Relaxed structures from a DFT study of a free-standing 0.75 nm thick (101) film of Mo2N (I41/amd); 12 atomic layers, both faces Mo-terminated and cut 0.94 Å above the next Mo/N layer

They can include metastable forms, forms that only their symmetry keeps from distorting, and reference structures, such as a clean host or a free molecule. Many lattices were held, and may come from another functional.

A film (8 Mo and 4 N atoms), relaxed in PBEsol:
12
Lattice="4.2553 0 0 2.1277 4.4976 0 0 0 21.7" pbc="T T F"
Mo 4.255 0.302 7.796
N 4.255 2.158 8.466
Mo 2.128 1.825 8.561
N 2.128 3.738 9.435
Mo 4.255 3.879 9.509
Mo 4.255 1.087 10.399
Mo 2.128 2.671 11.301
Mo 4.255 4.378 12.191
N 4.255 0.02 12.265
Mo 4.255 1.934 13.139
N 2.128 1.6 13.234
Mo 2.128 3.456 13.904

A film (8 Mo and 4 N atoms), relaxed in r2SCAN:
12
Lattice="4.2553 0 0 2.1277 4.4976 0 0 0 21.7" pbc="T T F"
Mo 4.255 0.305 7.754
Mo 2.128 1.809 8.514
N 4.255 2.171 8.454
N 2.128 3.741 9.403
Mo 4.255 3.897 9.514
Mo 4.255 1.094 10.397
Mo 2.128 2.665 11.303
Mo 4.255 4.359 12.186
N 4.255 0.018 12.297
N 2.128 1.588 13.246
Mo 4.255 1.95 13.186
Mo 2.128 3.453 13.946
